Relaxed structures from a DFT study of W on C's site in C (Fd-3m)

They can include metastable forms, forms that only their symmetry keeps from distorting, and reference structures, such as a clean host or a free molecule. Many lattices were held, and may come from another functional. Learned potentials proposed many of the starting structures, and made any amorphous part.

A supercell with the defect (215 C and 1 W atoms, charge +2), relaxed in r2SCAN:
216
Lattice="0 0 10.6793 0 -10.6793 0 10.6793 0 0" pbc="T T T"
C 2.084 -4.754 0.131
C 0.437 -10.245 0.439
C 4.006 -10.236 0.443
C 7.563 -10.233 0.443
C 2.215 -8.482 0.439
C 9.335 -8.463 0.442
C 0.427 -6.682 0.437
C 4.016 -6.686 0.433
C 7.566 -6.676 0.443
C 5.812 -4.884 0.439
C 9.337 -4.894 0.434
C 0.417 -3.087 0.408
C 4.012 -3.097 0.437
C 7.575 -3.107 0.439
C 2.225 -1.328 0.434
C 5.793 -1.326 0.442
C 9.339 -1.33 0.436
C 5.784 -8.454 0.451
C 3.114 -9.358 1.335
C 10.208 -9.374 1.332
C 6.675 -9.345 1.338
C 1.272 -7.658 1.333
C 8.451 -7.571 1.333
C 6.688 -5.784 1.335
C 10.219 -5.795 1.324
C 1.288 -3.958 1.305
C 8.458 -4.003 1.33
C 4.988 -3.942 1.333
C 3.125 -2.209 1.324
C 6.704 -2.199 1.332
C 10.226 -2.216 1.327
C 1.333 -0.449 1.33
C 4.901 -0.442 1.333
C 8.453 -0.444 1.333
C 4.894 -7.564 1.355
W 2.815 -5.483 1.636
C 2.224 -10.247 2.226
C 5.791 -10.237 2.227
C 9.334 -10.249 2.224
C 0.395 -8.515 2.226
C 4.01 -8.482 2.235
C 7.567 -8.461 2.227
C 5.812 -6.68 2.235
C 9.337 -6.686 2.225
C 0.41 -4.904 2.215
C 7.577 -4.894 2.226
C 2.234 -3.08 2.215
C 5.845 -3.065 2.227
C 9.345 -3.113 2.219
C 0.443 -1.336 2.219
C 4.016 -1.328 2.225
C 7.579 -1.325 2.224
C 2.084 -6.989 2.366
C 4.319 -4.754 2.366
C 1.325 -9.376 3.125
C 4.903 -9.357 3.122
C 8.452 -9.353 3.117
C 6.687 -7.573 3.122
C 10.215 -7.589 3.117
C 8.458 -5.789 3.117
C 6.707 -3.995 3.125
C 10.228 -4.002 3.118
C 1.332 -2.219 3.118
C 4.919 -2.206 3.117
C 8.463 -2.221 3.115
C 10.231 -0.453 3.115
C 3.119 -0.449 3.117
C 6.683 -0.442 3.117
C 3.117 -7.658 3.178
C 1.288 -5.815 3.162
C 4.988 -5.787 3.178
C 3.144 -3.958 3.162
C 0.44 -10.252 4.009
C 4.01 -10.245 4.013
C 7.566 -10.236 4.008
C 5.79 -8.46 4.009
C 9.336 -8.468 4.011
C 0.417 -6.712 4.033
C 4.012 -6.682 4.022
C 7.575 -6.68 4.013
C 2.234 -4.904 4.039
C 9.345 -4.901 4.006
C 0.448 -3.117 4.002
C 4.041 -3.087 4.033
C 7.582 -3.11 4.009
C 2.231 -1.336 4.006
C 5.798 -1.327 4.011
C 9.348 -1.338 4.004
C 2.223 -8.515 4.054
C 5.845 -4.893 4.054
C 3.117 -9.374 4.921
C 10.232 -9.355 4.897
C 6.677 -9.347 4.9
C 1.333 -7.589 4.914
C 4.903 -7.573 4.905
C 8.454 -7.573 4.9
C 3.125 -5.795 4.91
C 6.704 -5.787 4.921
C 10.226 -5.793 4.904
C 1.332 -4.002 4.901
C 4.919 -4.003 4.914
C 8.463 -4.005 4.898
C 3.123 -2.216 4.904
C 6.685 -2.222 4.897
C 10.236 -2.226 4.893
C 1.335 -0.453 4.898
C 4.903 -0.445 4.9
C 8.456 -0.447 4.896
C 2.226 -10.249 5.795
C 5.788 -10.234 5.789
C 9.343 -10.239 5.786
C 0.439 -8.468 5.793
C 4.008 -8.463 5.794
C 7.564 -8.458 5.789
C 2.225 -6.686 5.792
C 5.793 -6.678 5.794
C 9.339 -6.683 5.79
C 0.443 -4.901 5.784
C 4.016 -4.894 5.792
C 7.579 -4.896 5.795
C 2.231 -3.113 5.784
C 5.798 -3.109 5.793
C 9.348 -3.115 5.781
C 0.445 -1.338 5.781
C 4.013 -1.33 5.79
C 7.569 -1.334 5.786
C 1.333 -9.353 6.677
C 4.898 -9.345 6.681
C 8.453 -9.347 6.676
C 3.117 -7.571 6.678
C 6.675 -7.568 6.681
C 10.229 -7.573 6.675
C 1.333 -5.789 6.671
C 4.901 -5.786 6.678
C 8.453 -5.786 6.676
C 3.119 -4.003 6.671
C 6.683 -4.003 6.677
C 10.231 -4.005 6.666
C 1.335 -2.221 6.666
C 4.903 -2.22 6.675
C 8.456 -2.224 6.673
C 3.116 -0.444 6.676
C 6.677 -0.443 6.676
C 10.233 -0.447 6.673
C 9.334 -4.896 7.55
C 0.44 -3.11 7.547
C 2.226 -1.325 7.55
C 0.442 -10.236 7.563
C 4.007 -10.233 7.566
C 7.564 -10.234 7.565
C 2.223 -8.461 7.562
C 5.784 -8.454 7.57
C 9.34 -8.458 7.565
C 0.437 -6.68 7.554
C 4.006 -6.676 7.563
C 7.563 -6.676 7.566
C 2.224 -4.894 7.552
C 5.791 -4.893 7.562
C 4.01 -3.107 7.554
C 7.566 -3.112 7.563
C 5.788 -1.33 7.565
C 9.343 -1.334 7.56
C 1.328 -7.573 8.442
C 3.114 -5.784 8.44
C 10.209 -5.787 8.425
C 1.325 -3.995 8.422
C 4.903 -3.998 8.442
C 8.452 -4.003 8.446
C 3.117 -2.199 8.424
C 10.232 -2.222 8.444
C 1.333 -0.442 8.446
C 3.112 -9.345 8.454
C 6.673 -9.342 8.456
C 10.229 -9.347 8.452
C 4.891 -7.561 8.459
C 8.448 -7.568 8.454
C 6.675 -5.782 8.454
C 6.677 -2.22 8.452
C 4.898 -0.439 8.454
C 8.453 -0.443 8.452
C 2.223 -10.237 9.338
C 5.784 -10.229 9.345
C 9.34 -10.234 9.341
C 0.441 -8.46 9.339
C 3.999 -8.454 9.345
C 7.559 -8.454 9.345
C 2.215 -6.68 9.317
C 5.784 -6.669 9.345
C 9.335 -6.677 9.336
C 0.395 -4.893 9.284
C 4.01 -4.884 9.317
C 7.567 -4.893 9.338
C 2.223 -3.065 9.284
C 5.79 -3.111 9.339
C 9.336 -3.109 9.331
C 0.439 -1.327 9.331
C 4.008 -1.326 9.336
C 7.564 -1.33 9.341
C 1.272 -5.787 10.141
C 3.117 -3.942 10.141
C 1.328 -9.357 10.226
C 4.891 -9.34 10.238
C 8.448 -9.345 10.231
C 3.095 -7.564 10.235
C 6.67 -7.561 10.238
C 10.224 -7.573 10.226
C 4.894 -5.765 10.235
C 8.451 -5.786 10.228
C 6.687 -3.998 10.226
C 10.215 -4.003 10.21
C 1.333 -2.206 10.21
C 4.903 -2.214 10.226
C 8.454 -2.22 10.226
C 3.117 -0.442 10.228
C 6.675 -0.439 10.231
C 10.229 -0.445 10.226
